Relaxed structures: amorphous Al63Hf27Y10 oxide

A learned potential made each cell by melting and quenching, and DFT then relaxed it at 0 K.

A cell of the glass, with its volume free (Al24Hf10O62Y4), relaxed in r2SCAN+rVV10:
100
Lattice="10.628 0 0 0 10.628 0 0 0 10.628" pbc="T T T"
O 1.101 10.511 0.021
O 3.981 1.124 0.207
O 8.266 4.003 0.168
O 7.178 8.595 0.157
O 1.513 7.867 0.523
O 3.351 5.805 0.615
Al 5.053 5.254 0.747
Al 2.049 4.645 0.842
Al 5.715 8.139 0.981
Y 2.989 9.926 1.015
O 8.076 1.491 1.061
Hf 9.646 5.056 1.19
Al 3.719 2.527 1.333
O 5.02 3.703 1.518
Y 8.359 9.994 1.537
O 5.629 6.568 1.845
O 2.252 3.328 2.005
O 0.887 5.406 1.975
O 4.998 9.3 2.115
O 9.866 3.342 2.424
O 10.134 9.327 2.444
Y 0.67 7.478 2.598
Al 8.406 2.289 2.657
O 9.143 6.333 2.681
O 4.17 1.828 2.926
O 2.136 9.636 3.007
Al 0.883 3.227 3.107
O 7.281 9.179 3.343
O 9.129 0.884 3.45
O 7.021 3.036 3.36
Al 5.308 3.203 3.464
O 1.326 1.581 3.648
Al 5.279 6.298 3.554
O 4.324 4.819 3.802
O 2.392 6.807 3.908
Al 5.545 9.279 3.862
Hf 0.185 10.513 3.909
Al 8.45 5.976 4.259
O 4.7 7.747 4.388
Al 2.735 5.227 4.536
O 6.733 6.092 4.457
Hf 3.234 1.312 4.633
O 1.282 4.193 4.585
O 0.607 8.488 4.591
Hf 2.77 8.685 4.72
O 4.272 10.22 4.735
Al 8.097 9.008 4.873
O 9.038 4.537 5.015
O 4.891 2.622 5.273
O 8.759 7.423 5.379
O 9.43 9.918 5.619
O 1.773 10.561 5.616
O 6.507 9.178 5.689
O 2.406 2.285 6.191
Hf 10.421 4.072 6.218
O 3.211 5.221 6.321
Hf 10.626 8.044 6.431
O 10.352 1.989 6.508
O 2.123 7.973 6.515
O 0.273 6.084 6.602
Y 6.453 6.926 6.558
O 7.048 1.153 6.651
Al 1.298 1.031 7.007
Hf 6.059 2.946 7.041
Al 2.901 3.649 7.141
O 6.562 4.828 7.114
Al 6.36 10.201 7.141
Hf 8.97 0.623 7.199
Al 3.017 6.705 7.308
O 4.552 7.542 7.609
O 1.323 3.987 7.914
O 7.824 9.508 7.894
O 9.408 4.511 7.99
O 0.161 10.529 7.98
O 4.298 2.946 8.053
O 4.943 10.357 8.121
O 7.728 7.002 8.317
O 0.039 7.867 8.482
O 2.015 1.576 8.589
Hf 0.158 5.822 8.746
Al 4.189 8.916 8.688
O 7.128 2.954 8.808
O 2.288 6.26 8.828
O 8.646 0.916 9.112
Hf 7.592 5.054 9.083
O 2.516 8.899 9.146
Al 3.564 1.921 9.332
Al 8.247 8.41 9.326
Al 1.145 3.017 9.456
Al 10.319 0.474 9.741
Al 0.79 8.913 9.801
O 5.902 5.527 9.932
O 10.351 2.223 10.069
Al 8.335 2.346 10.13
O 9.313 6.276 10.17
Al 2.879 7.191 10.223
O 9.595 9.367 10.168
O 2.801 3.28 10.287
O 0.644 4.578 10.338
O 4.417 8.201 10.386

A cell of the glass, with its volume free (Al24Hf10O62Y4), relaxed in r2SCAN+rVV10:
100
Lattice="10.5115 0 0 0 10.5115 0 0 0 10.5115" pbc="T T T"
O 3.709 9.555 0.448
Al 5.444 9.926 0.432
O 2.458 1.817 0.464
O 7.576 2.493 0.598
Y 3.827 5.55 0.583
Al 7.372 6.358 0.943
O 5.237 1.12 0.956
O 10.036 2.49 0.965
Y 10.357 8.869 1.065
O 5.294 3.925 1.241
O 5.694 6.694 1.253
Al 2.756 0.262 1.391
Hf 1.343 3.342 1.478
O 8.371 4.975 1.547
Al 8.614 3.219 1.825
O 6.395 9.681 1.873
O 8.288 7.446 2.043
O 1.151 10.353 1.954
O 0.451 6.99 2.174
O 2.781 4.524 2.263
O 3.372 7.079 2.453
O 9.055 10.002 2.54
Al 9.48 6.058 2.627
Al 5.617 0.65 2.715
O 0.219 4.594 2.754
O 3.749 0.275 2.938
Al 5.043 6.951 2.898
Al 5.417 3.693 2.953
Al 7.61 8.94 3.028
O 6.431 2.263 3.174
O 1.42 2.148 3.267
Hf 1.928 6.073 3.399
O 8.966 2.55 3.477
Hf 10.372 0.628 3.582
O 5.608 5.352 3.661
O 5.891 8.096 3.861
O 4.218 3.326 4.189
O 8.82 5.455 4.208
O 6.418 0.085 4.27
Al 2.727 10.278 4.356
Al 2.646 2.595 4.496
Al 7.559 1.648 4.559
O 1.04 9.989 4.575
Hf 10.173 3.963 4.674
O 8.187 8.382 4.664
O 1.81 4.145 4.901
O 0.733 6.716 4.856
O 8.864 0.47 5.052
O 3.487 6.247 5.096
Al 4.536 4.769 5.239
Y 7.141 6.453 5.156
Al 5.556 9.366 5.296
O 2.975 1.161 5.447
O 3.692 9.209 5.408
O 10.426 2.395 5.843
O 7.414 2.684 5.945
Al 8.545 9.508 5.926
O 5.888 5.086 6.318
O 5.657 7.912 6.397
O 0.007 4.846 6.549
O 5.281 0.202 6.62
Al 1.984 4.511 6.652
Hf 0.23 7.061 6.692
O 3.723 4.074 6.755
Hf 3.546 7.479 6.819
Al 3.556 0.048 6.893
O 9.807 8.807 6.852
O 1.719 8.366 7.056
O 8.111 6.652 7.233
O 7.389 9.554 7.281
Al 10.362 3.107 7.463
Al 7.446 3.049 7.597
O 2.096 6.021 7.553
Al 4.988 4.76 7.897
O 2.342 0.75 7.96
O 1.523 3.418 7.964
Al 6.214 0.235 8.102
Y 0.452 10.1 8.121
Hf 6.602 7.781 8.212
O 3.81 9.076 8.153
O 8.897 3.893 8.272
O 4.896 6.521 8.352
O 10.209 1.653 8.502
O 6.388 3.963 8.636
Al 8.733 5.669 8.586
O 7.329 1.549 8.652
O 10.333 6.374 8.842
O 4.746 1.454 8.895
Hf 2.859 2.337 9.038
Al 1.446 5.88 9.263
O 4.079 3.979 9.412
O 6.169 9.452 9.436
Al 2.884 8.702 9.641
O 7.619 6.52 9.719
O 2.625 6.989 9.944
O 1.269 9.262 9.884
Hf 8.97 1.419 9.989
O 9.259 10.056 9.999
Hf 5.759 2.709 10.22
O 1.584 4.528 10.382

A cell of the glass, with its volume free (Al24Hf10O62Y4), relaxed in r2SCAN+rVV10:
100
Lattice="10.4151 0 0 0 10.4151 0 0 0 10.4151" pbc="T T T"
Al 4.621 2.329 0.043
Al 7.517 2.151 0.167
Y 6.713 5.181 0.209
O 4.615 5.545 0.444
O 10.285 5.748 0.533
Hf 1.714 6.679 0.512
Al 1.785 3.035 0.612
O 8.08 0.52 0.678
O 2.789 8.794 0.683
O 1.908 1.271 0.842
Y 6.09 9.834 0.797
O 10.226 10.025 0.878
O 3.529 3.201 1.187
Al 9.199 7.544 1.19
O 8.14 3.363 1.358
O 6.001 1.581 1.455
O 8.11 6.195 1.611
O 0.447 7.727 1.899
Hf 1.528 10.184 1.948
O 2.951 6.307 2.031
Al 3.62 7.941 2.044
O 0.885 3.604 2.116
Al 4.023 4.697 2.083
Hf 9.518 4.661 2.119
O 8.104 8.773 2.14
Al 9.018 10.39 2.193
O 5.729 4.313 2.417
O 5.234 8.411 2.412
Hf 6.763 2.715 2.932
O 2.65 8.796 3.217
O 8.472 1.304 3.278
O 10.403 10.136 3.392
Al 1.775 3.069 3.572
O 9.741 5.815 3.65
O 1.918 1.299 3.691
O 3.107 4.218 3.726
Al 7.481 8.02 3.657
O 7.898 3.914 4.28
Y 0.568 7.727 4.307
O 4.249 0.174 4.391
O 7.017 6.59 4.577
Hf 4.501 8.592 4.591
O 6.51 9.206 4.58
O 6.001 2.176 4.707
O 0.349 3.147 4.718
O 4.299 6.634 4.719
O 8.913 8.463 4.732
Hf 9.964 1.222 4.767
Al 8.386 5.543 4.905
Al 2.595 0.366 5.137
Al 3.438 5.113 5.327
O 1.807 6.201 5.504
Al 5.145 0.999 5.639
Al 6.612 3.586 5.646
O 2.655 8.97 5.608
O 5.133 4.49 5.736
Al 7.794 9.337 5.804
O 0.945 0.37 5.933
O 9.653 6.089 6.006
O 8.59 0.499 6.191
Hf 0.613 4.633 6.284
O 3.591 1.361 6.382
O 2.47 3.829 6.432
Hf 5.772 6.288 6.508
O 7.518 4.973 6.554
O 6.121 0.132 6.848
O 4.86 8.221 6.769
O 6.987 2.632 7.079
O 3.718 5.947 7.11
O 7.402 8.11 7.11
Hf 2.554 7.663 7.162
O 9.811 3.246 7.308
O 0.576 8.364 7.265
Al 2.885 2.478 7.51
Al 1.057 10.19 7.638
Al 7.53 1.035 7.652
Al 8.134 3.768 7.871
Y 9.288 7.097 7.9
Al 6.058 9.063 7.956
O 1.503 1.608 8.089
O 0.63 5.579 8.111
O 2.598 9.525 8.251
O 5.82 5.765 8.521
O 10.031 0.19 8.609
Al 10.269 1.999 8.625
O 3.765 3.144 8.893
O 7.373 10.094 8.89
O 8.395 2.132 8.979
Hf 3.857 5.232 9.038
O 8.626 4.962 9.105
O 2.71 7.025 9.192
Al 0.02 4.704 9.493
O 5.172 8.711 9.466
Al 3.596 9.542 9.646
O 6.171 3.116 9.94
O 9 8.114 9.935
Al 9.027 9.917 9.865
O 0.241 3.043 10
O 4.407 0.599 10.158
O 2.015 4.772 10.226

A cell of the glass, with its volume free (Al23Hf11O61Y3), relaxed in r2SCAN+rVV10:
98
Lattice="10.496 0 0 0 10.496 0 0 0 10.496" pbc="T T T"
O 9.184 7.166 0.022
Al 7.979 8.74 0.055
O 7.805 0.15 0.221
Al 3.221 5.356 0.198
O 6.218 8.339 0.351
Al 8.318 5.612 0.468
O 2.537 1.136 0.594
O 0.848 5.1 0.598
Al 5.639 4.251 0.85
O 2.83 6.907 0.964
Al 2.031 10.035 1.078
O 5.06 2.479 1.222
O 6.861 5.372 1.495
Al 10.349 1.729 1.694
Hf 2.936 2.684 1.74
O 8.69 8.91 1.717
O 5.758 0.223 1.812
O 0.516 0.032 1.903
O 4.083 4.526 1.884
O 9.173 4.826 1.935
Hf 5.109 8.631 1.95
O 0.752 7.854 1.973
O 3.138 9.178 2.156
O 0.963 3.014 2.348
O 8.799 1.555 2.433
Al 0.446 4.831 2.408
Al 10.178 9.078 2.599
Hf 7.7 10.451 2.598
Al 2.422 7.399 2.669
Al 5.507 1.815 2.839
Al 7.672 4.735 2.979
O 2.152 5.563 3.019
O 4.383 7.01 3.096
O 6.342 3.455 3.242
O 3.832 1.813 3.346
Al 3.884 5.186 3.499
O 6.41 8.743 3.454
O 0.058 5.554 4.003
O 6.702 1.125 4.056
O 7.525 6.228 4.1
O 9.226 9.619 4.056
O 1.899 7.503 4.446
O 8.485 3.861 4.521
Al 7.17 2.739 4.663
O 2.962 4.107 4.787
Hf 5.791 7.214 4.769
O 4.992 5.388 4.922
Al 1.647 5.616 4.924
O 2.004 10.404 5.124
Hf 9.068 5.672 5.314
Y 3.125 1.83 5.398
O 4.283 8.559 5.411
Al 2.538 8.746 5.462
Hf 8.634 9.373 5.947
O 6.445 2.723 6.238
O 1.09 1.997 6.283
Al 4.022 4.699 6.339
O 0.422 4.911 6.333
O 9.22 7.553 6.276
O 2.681 5.907 6.508
O 6.857 10.104 6.472
O 4.542 0.478 6.63
Al 1.118 0.196 6.662
O 6.208 7.639 6.755
Al 5.183 9.233 6.794
O 9.89 10.444 6.942
Al 6.119 1.167 6.955
Al 0.185 3.265 7.024
O 8.306 5.356 7.09
O 1.793 8.882 7.071
O 3.586 3.144 7.233
O 5.256 5.146 7.558
O 9.218 2.663 7.717
Al 1.536 5.59 7.826
Y 7.276 3.84 8.174
O 1.964 0.545 8.272
Hf 8.821 6.907 8.331
O 4.309 8.679 8.331
O 7.004 1.394 8.467
O 1.103 3.833 8.51
O 0.307 6.689 8.523
Al 2.646 9.352 8.527
Hf 5.283 6.714 8.695
O 8.47 8.918 8.783
Y 9.1 0.81 8.909
Hf 2.932 2.238 8.878
O 2.575 6.144 9.187
O 4.509 1.172 9.282
O 7.125 6.293 9.286
O 9.034 4.709 9.609
Al 0.029 3.88 9.969
O 1.79 9.045 10.075
O 6.71 3.283 10.228
O 4.902 5.447 10.215
Hf 6.125 1.344 10.354
O 2.924 3.591 10.377
Hf 1.013 7.115 10.442
O 10.26 2.187 10.465

A cell of the glass, with its volume free (Al24Hf10O62Y4), relaxed in r2SCAN+rVV10:
100
Lattice="10.4807 0 0 0 10.4807 0 0 0 10.4807" pbc="T T T"
O 7.063 6.355 0.058
Al 6.205 8.223 0.15
Al 1.736 1.391 0.344
O 5.368 9.847 0.426
O 1.214 5.561 0.566
Al 8.874 3.328 0.763
O 5.008 2.357 1.071
O 9.383 9.932 1.332
O 9.012 4.917 1.418
Al 4.88 0.613 1.563
Al 7.929 6.473 1.637
O 4.009 7.532 1.745
O 1.088 0.924 1.847
O 6.732 7.924 1.813
Al 0.07 5.648 1.928
O 8.594 2.065 2.003
O 9.527 7.152 2.155
O 1.45 8.272 2.199
Al 4.783 3.541 2.341
Al 10.269 8.727 2.313
O 3.558 0.05 2.643
Al 9.89 0.863 2.56
O 6.208 0.484 2.709
O 4.619 5.261 2.697
Al 5.48 6.904 2.746
O 3.203 2.947 2.967
Al 7.185 1.855 3.104
O 7.157 5.997 3.182
Hf 3.068 8.587 3.293
O 0.554 4.923 3.439
O 6.13 3.22 3.508
Hf 2.168 1.334 3.576
O 10.024 9.853 3.673
O 0.195 1.934 3.775
Y 2.722 4.976 3.882
O 5.047 8.107 4.007
O 7.844 1.151 4.536
Y 6.383 9.714 4.543
O 2.612 7.04 4.579
O 2.005 9.985 4.717
Hf 8.114 6.292 4.898
O 8.316 8.306 4.906
Al 5.711 3.828 5.168
Y 0.133 3.387 5.274
O 2.131 2.047 5.539
O 4.035 4.01 5.505
O 6.305 5.509 5.498
O 4.672 0.336 5.621
O 8.782 4.454 5.704
Hf 10.06 9.495 5.674
O 1.741 4.79 5.956
Al 7.84 1.644 6.222
O 6.264 2.551 6.226
O 9.574 1.035 6.339
O 0.342 7.613 6.25
Hf 2.861 0.17 6.47
Hf 2.309 6.689 6.555
Al 2.819 3.401 6.701
O 2.942 8.613 6.874
O 6.941 0.27 7.016
O 8.124 6.484 7.018
O 6.146 8.127 7.034
Al 6.036 6.271 7.07
Al 5.318 1.207 7.181
O 4.254 6.502 7.26
O 8.982 9.015 7.349
O 0.961 10.251 7.449
Al 8.287 4.617 7.475
O 3.597 1.949 7.557
O 0.749 3.042 7.607
O 8.336 2.749 7.749
Al 4.49 8.28 7.699
Al 7.32 9.215 7.784
Hf 9.857 7.16 7.995
O 6.588 4.925 8.14
O 4.483 10.095 8.087
Hf 10.171 1.534 8.257
O 2.894 4.236 8.369
O 1.335 6.473 8.428
O 9.603 5.182 8.551
O 5.714 1.915 8.834
Al 1.13 9.453 9.074
Al 7.374 2.128 9.159
Hf 0.986 4.4 9.26
O 8.503 0.798 9.414
O 4.851 7.875 9.461
O 10.172 8.531 9.539
O 7.478 8.874 9.533
Hf 3.988 2.87 9.589
O 0.679 0.524 9.749
O 2.546 8.811 9.778
Al 4.032 9.792 9.786
Al 6.386 4.907 9.891
O 10.088 2.959 10.028
Al 8.921 9.723 10.162
O 7.373 3.457 10.316
O 4.695 4.698 10.293
O 3.361 0.864 10.354
O 2.132 3.042 10.443
Y 3.111 6.703 10.466

A cell of the glass, with its volume free (Al24Hf10O62Y4), relaxed in r2SCAN+rVV10:
100
Lattice="10.4817 0 0 0 10.4817 0 0 0 10.4817" pbc="T T T"
O 3.476 4.417 0.18
O 5.323 6.598 0.429
O 9.112 10.137 0.436
O 9.846 7.316 0.482
O 2.532 6.869 0.744
Y 2.835 10.435 0.66
Al 8.028 7.197 0.788
Al 1.909 3.939 0.963
O 6.955 0.754 1.126
O 4.652 2.065 1.111
Al 5.158 8.284 1.17
Al 3.945 5.912 1.278
Al 1.09 7.794 1.284
O 6.967 8.467 1.397
Al 9.509 4.642 1.785
O 8.041 5.856 1.924
O 0.902 4.876 2.029
O 4.581 9.879 1.993
O 2.283 2.575 2.055
Al 5.59 0.865 2.218
O 1.825 9.238 2.267
Hf 8.211 10.061 2.327
Al 3.962 2.957 2.542
O 9.329 3.03 2.559
O 4.192 4.697 2.605
O 4.397 7.299 2.617
O 0.511 7.379 2.907
O 9.904 0.312 3.13
O 8.806 8.428 3.362
O 6.693 0.149 3.546
O 4.769 1.807 3.554
Y 0.727 2.056 3.616
O 9.604 5.222 3.581
Al 0.831 5.876 3.691
Hf 8.034 6.619 3.878
Y 3.539 9.019 3.872
Hf 0.33 9.158 3.947
Al 4.341 5.941 3.985
O 1.847 0.282 4.237
Al 8.783 3.628 4.169
O 2.519 6.08 4.19
O 6.18 5.95 4.3
O 7.179 2.892 4.458
Hf 6.034 1.178 5.194
O 9.963 2.902 5.248
O 2.464 2.559 5.295
O 4.366 4.707 5.343
O 1.83 8.604 5.334
O 8.283 5.134 5.446
O 4.333 7.398 5.397
O 0.389 6.397 5.46
O 4.309 0.035 5.635
Al 2.737 0.874 5.624
O 7.525 7.829 5.609
Hf 6.324 4.222 5.758
O 9.979 9.465 5.824
Al 5.956 7.214 6.145
Hf 2.429 6.781 6.187
Al 3.379 3.627 6.326
O 5.143 2.634 6.407
Al 9.512 5.958 6.446
O 6.948 10.48 6.483
Al 9.586 3.119 6.928
O 2.179 4.923 6.901
Al 0.976 9.388 6.966
O 1.928 0.449 7.137
O 7.795 3.052 7.109
O 6.262 5.701 7.071
Hf 8.378 9.108 7.133
O 9.21 7.224 7.616
O 9.772 4.727 7.67
O 2.115 8.171 7.739
O 5.753 7.988 7.753
O 0.201 2.312 7.989
O 3.16 3.17 8.142
O 10.133 9.668 8.22
Y 5.226 10.038 8.206
Al 1.846 1.671 8.5
Al 7.203 2.845 8.714
Al 2.351 4.825 8.723
O 3.683 6.196 8.662
O 7.4 9.723 8.889
Hf 5.767 6.258 8.957
O 6.089 1.509 9.127
O 6.024 4.096 9.219
O 1.218 6.167 9.18
O 3.43 1.02 9.28
Hf 9.713 6.048 9.286
Al 2.556 7.545 9.432
O 8.537 2.059 9.599
Hf 4.52 2.742 9.699
Al 10.216 2.697 9.721
O 7.685 6.541 9.68
O 1.37 3.501 9.84
Al 0.014 9.958 9.877
Al 7.715 0.52 10.05
O 0.836 1.062 10.047
O 4.151 8.844 10.09
O 1.375 8.878 10.255
O 9.541 4.319 10.475
